Relaxed structures: In0.9375Al0.0625As0.875Sb0.125/In0.6875Al0.3125As0.75Sb0.25 on GaSb(001)

Each layer is strained to the substrate's lattice, and an alloy is one quasirandom cell.

A superlattice of the two layers (Al7As40In41Sb8), relaxed in r2SCAN:
96
Lattice="8.6394 0 0 0 8.6394 0 0 0 36.3947" pbc="T T T"
In 4.279 4.343 0.837
In 0.043 8.621 0.802
In 4.27 8.607 0.764
In 0.037 4.325 0.879
As 6.467 8.622 2.225
As 6.459 4.329 2.335
As 2.166 8.617 2.347
As 2.179 4.332 2.419
In 6.463 2.105 3.778
In 6.452 6.528 3.816
In 2.178 2.128 3.868
In 2.183 6.503 3.912
As 8.61 2.135 5.311
As 8.605 6.502 5.335
As 4.352 2.028 5.363
As 4.351 6.597 5.425
In 4.402 4.286 6.747
Al 4.335 0.023 6.828
In 8.54 4.314 6.79
In 8.634 0.004 6.872
As 2.29 0.035 8.255
As 6.358 0.024 8.262
Sb 2.173 4.303 8.376
As 6.449 4.292 8.367
In 6.37 6.509 9.787
In 6.449 2.122 9.88
In 2.296 6.616 9.888
In 2.195 2.04 9.979
As 8.613 2.104 11.412
Sb 8.621 6.522 11.407
As 4.355 2.123 11.488
As 4.366 6.513 11.489
In 8.631 4.224 12.969
In 4.34 4.313 12.963
In 4.372 0.003 13.056
In 8.599 0.084 13.077
As 2.16 0.022 14.513
As 2.164 4.294 14.453
As 6.488 4.298 14.518
As 6.492 0.022 14.635
In 2.162 2.179 16.019
In 2.133 6.459 15.958
In 6.495 2.198 16.123
In 6.522 6.444 16.071
As 4.281 6.475 17.473
As 4.285 2.164 17.552
As 0.054 2.253 17.621
As 0.059 6.392 17.593
Al 0.12 4.334 18.982
In 4.233 4.345 19.014
In 4.22 8.614 19.011
In 0.095 8.633 19.059
As 2.062 4.337 20.497
Sb 6.587 4.356 20.503
Sb 6.453 8.61 20.649
As 2.179 8.628 20.663
In 2.149 2.225 22.089
In 2.157 6.417 22.134
In 6.468 2.215 22.24
In 6.463 6.426 22.344
As 0.026 2.189 23.663
As 4.275 2.305 23.685
As 0.053 6.459 23.734
As 4.251 6.353 23.792
In 4.245 0.056 25.103
In 0.079 0.031 25.152
Al 4.297 4.278 25.184
In 8.638 4.297 25.238
As 2.274 4.204 26.599
As 2.175 0.134 26.706
As 6.346 4.292 26.661
Sb 6.468 0.013 26.784
In 2.241 6.458 27.988
Al 2.18 2.209 28.059
Al 6.356 6.33 28.097
Al 6.46 2.3 28.167
As 4.28 2.187 29.414
As 0.047 2.302 29.432
As 4.365 6.458 29.52
Sb 8.578 6.359 29.55
In 4.267 0.036 30.963
In 0.064 0.131 30.977
Al 0.119 4.185 31.044
In 4.23 4.288 31.01
As 2.075 4.282 32.526
Sb 6.57 4.258 32.537
As 2.165 0.018 32.555
Sb 6.481 0.045 32.634
In 2.153 2.161 34.109
In 2.125 6.461 34.051
In 6.507 6.439 34.243
In 6.47 2.189 34.361
As 4.265 6.447 35.633
As 0.061 2.173 35.742
As 4.242 2.181 35.728
As 0.053 6.453 35.703
